Relaxed structures: P4/mbm RbAlF4(100) on I41/amd ThSiO4(110)

2 cells of RbAlF4(100) on 2 of ThSiO4(110), with [001] along [001]; the film is strained by +1.6% and −0.7% in the plane and −0.1% along its normal. The learned potential PET-MAD placed the film on the substrate, for up to three pairs of terminations. DFT then relaxed up to 6 Å on each side of the interface, with the rest of the substrate held and the rest of the film rigid, and the same atoms of each slab alone.

The interface (16 Al, 64 F, 64 O, 16 Rb, 16 Si and 16 Th atoms), relaxed in r2SCAN+rVV10:
192
Lattice="3.3681 5.3604 0 -8.5313 5.3604 0 0 0 53.76" pbc="T T F"
O -1.371 1.268 6.676
O -1.205 4.093 6.667
O -3.953 6.628 6.676
O -3.787 9.453 6.667
Si -1.291 2.683 7.48
Si -3.873 8.043 7.48
Th -5.555 5.359 7.635
Th 0.395 5.359 7.635
O -2.657 2.389 8.418
O 0.073 2.984 8.423
O -5.239 7.75 8.418
O -2.508 8.345 8.423
O -3.92 4.983 9.209
O 2.029 4.983 9.209
O -7.196 5.743 9.201
O -1.247 5.743 9.201
Si 0 0.002 10.081
Th -4.264 2.683 10.075
Th 1.686 2.683 10.075
Si -2.581 5.363 10.081
O -0.189 1.354 10.97
O -2.39 4.014 10.974
O -2.77 6.714 10.97
O -4.971 9.374 10.974
O -5.366 4.004 11.696
O 0.583 4.004 11.696
O -5.748 6.719 11.699
O 0.201 6.719 11.699
Th -1.291 2.68 12.581
Si -5.556 5.36 12.581
Si 0.393 5.36 12.581
Th -3.872 8.041 12.581
O -6.867 4.95 13.473
O -0.917 4.95 13.473
O -4.246 5.77 13.473
O 1.703 5.77 13.473
O 0.374 2.27 14.209
O -2.955 3.09 14.209
O -2.208 7.631 14.209
O -5.537 8.45 14.209
Th 0 0 15.1
Si -4.266 2.68 15.1
Si 1.684 2.68 15.1
Th -2.582 5.36 15.1
O -4.465 4.038 15.992
O 1.485 4.039 15.992
O -6.648 6.682 15.992
O -0.698 6.682 15.992
O -1.092 1.322 16.728
O -1.49 4.038 16.728
O -3.673 6.682 16.728
O -4.072 9.399 16.728
Si -1.291 2.68 17.619
Th -5.556 5.36 17.619
Th 0.393 5.36 17.619
Si -3.872 8.041 17.619
O -2.601 2.27 18.511
O 0.019 3.09 18.511
O -5.183 7.631 18.511
O -2.562 8.45 18.511
O -3.892 4.95 19.247
O 2.058 4.951 19.247
O -7.221 5.77 19.247
O -1.271 5.77 19.247
Si 0 0 20.138
Th -4.266 2.68 20.138
Th 1.684 2.68 20.138
Si -2.582 5.36 20.138
O -2.78 6.73 21.002
O -4.971 9.344 20.992
O -0.193 1.345 21.052
O -2.379 4.014 21.051
O -5.358 4.003 21.737
O -5.78 6.703 21.721
O 0.581 4.004 21.833
O 0.21 6.733 21.815
Si -5.594 5.354 22.628
Th -3.888 8.037 22.58
Th -1.26 2.686 22.73
Si 0.382 5.376 22.711
O -6.957 4.928 23.438
O -4.257 5.786 23.481
O -0.934 5.004 23.621
O 1.713 5.747 23.601
O -2.188 7.665 24.193
O -5.613 8.378 24.166
O -2.871 3.05 24.34
O 0.289 2.352 24.561
Si -4.295 2.821 25.118
Th -2.664 5.501 25.183
Si -6.715 7.721 25.21
Th -5.21 10.562 25.201
O -4.433 4.274 25.779
O -6.686 6.217 25.766
O -0.982 6.997 26.235
O -6.359 8.688 26.497
F -4.039 7.097 26.634
F 1.417 5.934 26.655
F -1.182 4.745 27.054
F -4.2 9.657 27.242
Al -0.167 6.186 27.647
Al -5.049 8.174 27.774
Rb -0.109 2.312 27.957
Rb -4.939 4.402 28.226
F -2.853 2.301 28.278
F -5.971 6.87 28.434
F 0.517 5.058 28.911
F -1.597 6.446 29.041
F -3.65 7.941 28.99
F -5.775 9.264 29.177
F -3.712 5.696 30.345
F -0.974 0.728 30.399
F 0.674 3.008 30.441
Al 1.544 4.545 30.37
Al -2.727 7.148 30.354
Rb -2.181 3.379 30.547
F -5.083 3.213 30.57
Rb -6.772 5.665 30.584
F 0.266 5.26 31.466
F -3.977 7.944 31.484
F 2.47 3.992 31.879
F -1.877 6.492 31.866
Rb -0.146 1.798 32.98
F -3.028 1.962 32.974
F -1.533 4.316 32.987
Rb -4.412 4.479 32.98
F -7.293 4.642 32.974
Al -0.597 5.819 32.981
F -5.799 6.996 32.987
Al -4.863 8.499 32.981
F 0.697 5.017 33.989
F -3.569 7.697 33.989
F -1.437 6.356 34.507
F -5.703 9.036 34.507
F -0.893 0.621 35.524
F 0.597 2.977 35.507
Rb -2.281 3.137 35.515
F -5.159 3.301 35.524
Al 1.535 4.479 35.516
F -3.668 5.657 35.507
Rb -6.547 5.817 35.515
Al -2.731 7.159 35.516
F 0.243 5.283 36.523
F -4.023 7.963 36.523
F 2.374 3.94 37.042
F -1.891 6.62 37.042
Rb -0.146 1.798 38.049
F -3.028 1.962 38.042
Rb -4.412 4.479 38.049
F -7.293 4.642 38.042
Al -0.597 5.819 38.05
Al -4.863 8.499 38.05
F -1.533 4.316 38.056
F -5.799 6.996 38.056
F 0.697 5.017 39.058
F -3.569 7.697 39.058
F -1.437 6.356 39.576
F -5.703 9.036 39.576
F -0.893 0.621 40.592
F 0.597 2.977 40.576
Rb -2.281 3.137 40.584
F -5.159 3.301 40.592
Al 1.535 4.479 40.584
F -3.668 5.657 40.576
Rb -6.547 5.817 40.584
Al -2.731 7.159 40.584
F 0.241 5.278 41.598
F -4.024 7.958 41.598
F 2.381 3.937 42.112
F -1.885 6.617 42.112
Al -0.588 5.809 43.117
Al -4.854 8.489 43.117
Rb -0.201 1.84 43.234
F -3.047 1.962 43.163
F -1.557 4.333 43.166
Rb -4.467 4.52 43.234
F -7.313 4.642 43.163
F -5.823 7.013 43.166
F 0.696 4.998 44.142
F -3.569 7.679 44.142
F -1.47 6.359 44.637
F -5.735 9.04 44.637
Al 1.6 4.447 45.683
Al -2.666 7.127 45.683
F 0.289 3.33 45.897
F -3.977 6.01 45.897
F 2.028 6.119 45.869
F -2.238 8.799 45.869
Rb -2.544 3.311 46.168
Rb -6.81 5.991 46.168
F 2.443 3.944 47.094
F -1.823 6.624 47.094

The strained slab of P4/mbm RbAlF4(100) alone (16 Al, 64 F and 16 Rb atoms), relaxed in r2SCAN+rVV10:
96
Lattice="3.3681 5.3604 0 -8.5313 5.3604 0 0 0 33.6" pbc="T T F"
F 0.091 4.863 6.538
F -3.655 8.356 6.55
Rb -0.223 2.143 7.342
Rb -4.722 4.454 7.373
F -0.204 7.274 7.408
F -5.971 7.561 7.372
F -1.931 4.566 7.942
Al -0.592 5.673 7.894
Al -4.705 8.597 7.892
F -7.677 4.927 7.96
F 0.749 5.171 8.929
F -3.683 7.591 8.926
F -1.381 6.441 9.406
F -5.756 8.945 9.401
Rb -2.419 3.013 10.334
F 0.501 3.059 10.318
Rb -6.495 6.006 10.347
F -5.271 3.341 10.355
Al 1.555 4.476 10.435
F -3.604 5.612 10.438
Al -2.724 7.137 10.435
F -0.819 0.566 10.478
F 0.27 5.301 11.443
F -4.037 7.918 11.442
F 2.34 3.867 11.951
F -1.856 6.659 11.952
Rb -0.147 1.787 12.965
F -3.029 1.951 12.958
F -1.534 4.304 12.972
Rb -4.413 4.467 12.965
F -7.294 4.631 12.958
Al -0.598 5.808 12.965
F -5.8 6.984 12.972
Al -4.864 8.488 12.965
F 0.696 5.006 13.973
F -3.57 7.686 13.973
F -1.438 6.345 14.492
F -5.704 9.025 14.492
F -0.894 0.609 15.508
F 0.596 2.965 15.491
Rb -2.282 3.126 15.5
F -5.16 3.289 15.508
Al 1.534 4.468 15.5
F -3.669 5.645 15.491
Rb -6.548 5.806 15.5
Al -2.732 7.148 15.5
F 0.242 5.271 16.507
F -4.024 7.951 16.507
F 2.373 3.928 17.026
F -1.892 6.609 17.026
Rb -0.147 1.787 18.034
F -3.029 1.951 18.027
F -1.534 4.304 18.041
Rb -4.413 4.467 18.034
F -7.294 4.631 18.027
Al -0.598 5.808 18.034
F -5.8 6.984 18.041
Al -4.864 8.488 18.034
F 0.696 5.006 19.042
F -3.57 7.686 19.042
F -1.438 6.345 19.56
F -5.704 9.025 19.56
F -0.894 0.609 20.577
F 0.596 2.965 20.56
Rb -2.282 3.126 20.569
F -5.16 3.289 20.577
Al 1.534 4.468 20.569
F -3.669 5.645 20.56
Rb -6.548 5.806 20.569
Al -2.732 7.148 20.569
F 0.24 5.266 21.582
F -4.025 7.946 21.582
F 2.38 3.926 22.097
F -1.886 6.606 22.097
F -3.048 1.95 23.147
F -1.558 4.321 23.15
F -7.313 4.63 23.147
Al -0.589 5.797 23.101
F -5.824 7.002 23.15
Al -4.855 8.477 23.101
Rb -0.202 1.829 23.218
Rb -4.468 4.509 23.218
F 0.695 4.987 24.126
F -3.57 7.667 24.126
F -1.471 6.348 24.622
F -5.736 9.028 24.622
Al 1.599 4.436 25.668
Al -2.667 7.116 25.668
F 0.288 3.318 25.881
F -3.978 5.998 25.881
F 2.027 6.108 25.853
F -2.239 8.788 25.853
Rb -2.545 3.3 26.153
Rb -6.811 5.98 26.153
F 2.442 3.932 27.079
F -1.824 6.612 27.079

The interface (16 Al, 64 F, 64 O, 16 Rb, 16 Si and 16 Th atoms), relaxed in r2SCAN+rVV10:
192
Lattice="3.3681 5.3604 0 -8.5313 5.3604 0 0 0 53.76" pbc="T T F"
O -1.205 4.093 6.847
O -3.787 9.453 6.847
O -1.371 1.268 6.856
O -3.953 6.628 6.856
Si -1.291 2.683 7.66
Si -3.873 8.043 7.66
Th -5.555 5.359 7.815
Th 0.395 5.359 7.815
O -2.657 2.389 8.598
O 0.073 2.984 8.603
O -5.239 7.75 8.598
O -2.508 8.345 8.603
O -3.92 4.983 9.389
O 2.029 4.983 9.389
O -7.196 5.743 9.381
O -1.247 5.743 9.381
Si 0 0.002 10.261
Th -4.264 2.683 10.255
Th 1.686 2.683 10.255
Si -2.581 5.363 10.261
O -0.189 1.354 11.15
O -2.39 4.014 11.154
O -2.77 6.714 11.15
O -4.971 9.374 11.154
O -5.366 4.004 11.876
O 0.583 4.004 11.876
O -5.748 6.719 11.879
O 0.201 6.719 11.879
Th -1.291 2.68 12.761
Si -5.556 5.36 12.761
Si 0.393 5.36 12.761
Th -3.872 8.041 12.761
O -6.867 4.95 13.653
O -0.917 4.95 13.653
O -4.246 5.77 13.653
O 1.703 5.77 13.653
O 0.374 2.27 14.389
O -2.955 3.09 14.389
O -2.208 7.631 14.389
O -5.537 8.45 14.389
Th 0 0 15.28
Si -4.266 2.68 15.28
Si 1.684 2.68 15.28
Th -2.582 5.36 15.28
O -4.465 4.038 16.172
O 1.485 4.039 16.172
O -6.648 6.682 16.172
O -0.698 6.682 16.172
O -1.092 1.322 16.908
O -1.49 4.038 16.908
O -3.673 6.682 16.908
O -4.072 9.399 16.908
Si -1.291 2.68 17.799
Th -5.556 5.36 17.799
Th 0.393 5.36 17.799
Si -3.872 8.041 17.799
O -2.601 2.27 18.691
O 0.019 3.09 18.691
O -5.183 7.631 18.691
O -2.562 8.45 18.691
O -3.892 4.95 19.427
O 2.058 4.951 19.427
O -7.221 5.77 19.427
O -1.271 5.77 19.427
Si 0 0 20.318
Th -4.266 2.68 20.318
Th 1.684 2.68 20.318
Si -2.582 5.36 20.318
O -0.196 1.343 21.242
O -2.381 4.015 21.238
O -2.772 6.728 21.181
O -4.966 9.341 21.161
O -5.344 4.003 21.902
O -5.756 6.696 21.862
O 0.579 4.005 22.036
O 0.202 6.734 22.028
Th -3.873 8.044 22.749
Si -5.592 5.359 22.777
Th -1.281 2.691 22.922
Si 0.379 5.372 22.922
O -6.953 4.941 23.581
O -4.271 5.782 23.655
O -0.941 4.979 23.823
O 1.701 5.767 23.822
O -5.615 8.412 24.231
O -2.192 7.652 24.38
O -2.884 3.033 24.626
O 0.307 2.353 24.732
Th -2.733 5.467 25.337
Si -6.671 7.774 25.326
Si -4.345 2.795 25.382
Th -5.149 10.62 25.362
O -6.566 6.262 25.85
O -4.5 4.258 26.032
O -1.007 6.946 26.487
O -6.193 8.766 26.521
F 1.422 5.575 27.002
F -3.444 7.299 26.979
F -2.452 5.235 27.757
F -4.932 10.534 27.844
Al 2.019 4.206 28.115
Al -2.002 7.004 28.093
Rb -1.948 2.606 28.152
Rb -5.575 5.724 28.232
F 0.642 3.163 28.373
F -4.766 3.195 28.558
F -0.713 6.243 29.156
F -5.419 8.494 29.177
F -3.2 7.081 29.526
F 1.561 5.16 29.604
F -6.718 4.225 30.414
Rb 0.472 1.48 30.618
F -0.75 4.123 30.584
Al -4.304 8.146 30.623
Rb -3.65 4.347 30.748
Al 0.103 5.651 30.675
F -2.415 1.841 30.817
F -5.251 6.674 30.871
F -1.246 6.349 31.688
F -5.476 9.072 31.689
F -3.332 7.712 32.137
F 0.936 5.06 32.184
F -0.236 0.384 33.207
F 1.259 2.738 33.221
Rb -1.62 2.901 33.214
F -4.501 3.064 33.207
Al 2.195 4.241 33.214
F -3.007 5.418 33.221
Rb -5.886 5.581 33.214
Al -2.071 6.922 33.214
F -0.777 6.12 34.222
F -5.043 8.8 34.222
F 1.355 4.778 34.74
F -2.911 7.458 34.74
Rb 0.511 1.56 35.748
F -0.877 4.079 35.74
Rb -3.755 4.24 35.748
Al 0.061 5.582 35.749
F -5.142 6.759 35.74
Al -4.204 8.262 35.749
F -2.367 1.723 35.757
F -6.633 4.403 35.757
F -1.231 6.385 36.756
F -5.496 9.065 36.756
F 0.901 5.042 37.275
F -3.365 7.723 37.275
F -0.236 0.384 38.276
F 1.259 2.738 38.289
Rb -1.62 2.901 38.283
F -4.501 3.064 38.276
Al 2.195 4.241 38.283
F -3.007 5.418 38.289
Rb -5.886 5.581 38.283
Al -2.071 6.922 38.283
F -0.777 6.12 39.291
F -5.043 8.8 39.291
F 1.355 4.778 39.809
F -2.911 7.458 39.809
Rb 0.511 1.56 40.817
F -2.367 1.723 40.826
F -0.877 4.079 40.809
Rb -3.755 4.24 40.817
F -6.633 4.403 40.826
Al 0.061 5.582 40.818
F -5.142 6.759 40.809
Al -4.204 8.262 40.818
F -1.238 6.386 41.825
F -5.504 9.067 41.825
F 0.902 5.045 42.35
F -3.364 7.726 42.35
F -0.213 0.361 43.381
F 1.275 2.729 43.393
F -4.479 3.041 43.381
Al 2.185 4.244 43.354
F -2.99 5.409 43.393
Al -2.081 6.925 43.354
Rb -1.572 2.877 43.467
Rb -5.837 5.558 43.467
F -0.757 6.094 44.334
F -5.023 8.774 44.334
F 1.346 4.775 44.88
F -2.92 7.455 44.88
Al 0.013 5.621 45.847
Al -4.252 8.302 45.847
F -2.168 1.502 46.131
F -6.434 4.182 46.131
F -0.593 4.02 46.152
F -4.859 6.7 46.152
Rb 0.694 1.455 46.333
Rb -3.572 4.135 46.333
F -1.122 6.351 46.921
F -5.388 9.031 46.921

The strained slab of P4/mbm RbAlF4(100) alone (16 Al, 64 F and 16 Rb atoms), relaxed in r2SCAN+rVV10:
96
Lattice="3.3681 5.3604 0 -8.5313 5.3604 0 0 0 33.6" pbc="T T F"
F 0.92 4.783 6.912
F -3.017 8.021 6.947
Rb -1.303 3.074 7.501
Rb -5.795 5.376 7.545
F -2.729 5.566 7.49
F -0.148 0.197 7.617
F 1.615 2.601 7.857
F -4.117 2.875 7.917
Al 2.144 4.254 8.001
Al -2.037 7.068 7.995
F -0.835 6.021 8.948
F -4.96 8.915 8.949
F 1.399 4.787 9.502
F -2.883 7.429 9.496
Rb 0.513 1.462 10.362
F -2.392 1.719 10.443
Rb -3.639 4.304 10.394
F -5.143 6.799 10.392
F -0.81 4.034 10.459
F -6.543 4.369 10.495
Al 0.054 5.581 10.477
Al -4.194 8.283 10.473
F -1.244 6.361 11.475
F -5.475 9.089 11.475
F 0.91 5.06 12.005
F -3.379 7.7 12.002
F -0.232 0.382 12.998
F 1.262 2.735 13.012
Rb -1.616 2.898 13.005
F -4.498 3.062 12.998
Al 2.198 4.239 13.005
F -3.003 5.416 13.012
Rb -5.882 5.579 13.005
Al -2.067 6.919 13.005
F -0.773 6.117 14.013
F -5.039 8.798 14.013
F 1.358 4.776 14.531
F -2.907 7.456 14.531
Rb 0.514 1.557 15.54
F -2.363 1.721 15.548
F -0.873 4.077 15.531
Rb -3.751 4.237 15.54
F -6.629 4.401 15.548
Al 0.065 5.579 15.54
F -5.138 6.757 15.531
Al -4.201 8.259 15.54
F -1.227 6.383 16.547
F -5.493 9.063 16.547
F 0.904 5.04 17.066
F -3.361 7.72 17.066
F -0.232 0.382 18.067
F 1.262 2.735 18.081
Rb -1.616 2.898 18.074
F -4.498 3.062 18.067
Al 2.198 4.239 18.074
F -3.003 5.416 18.081
Rb -5.882 5.579 18.074
Al -2.067 6.919 18.074
F -0.773 6.117 19.082
F -5.039 8.798 19.082
F 1.358 4.776 19.6
F -2.907 7.456 19.6
Rb 0.514 1.557 20.608
F -2.363 1.721 20.617
F -0.873 4.077 20.6
Rb -3.751 4.237 20.608
F -6.629 4.401 20.617
Al 0.065 5.579 20.609
F -5.138 6.757 20.6
Al -4.201 8.259 20.609
F -1.235 6.384 21.616
F -5.5 9.064 21.616
F 0.905 5.043 22.141
F -3.36 7.723 22.141
Al 2.188 4.242 23.145
Al -2.077 6.922 23.145
F -0.21 0.359 23.172
F 1.279 2.726 23.184
F -4.475 3.039 23.172
F -2.986 5.407 23.184
Rb -1.568 2.875 23.258
Rb -5.834 5.555 23.258
F -0.754 6.091 24.125
F -5.019 8.771 24.125
F 1.35 4.772 24.672
F -2.916 7.453 24.672
Al 0.017 5.619 25.638
Al -4.249 8.299 25.638
F -2.164 1.5 25.922
F -0.589 4.017 25.944
F -6.43 4.18 25.922
F -4.855 6.698 25.944
Rb 0.698 1.453 26.124
Rb -3.568 4.133 26.124
F -1.118 6.348 26.712
F -5.384 9.028 26.712
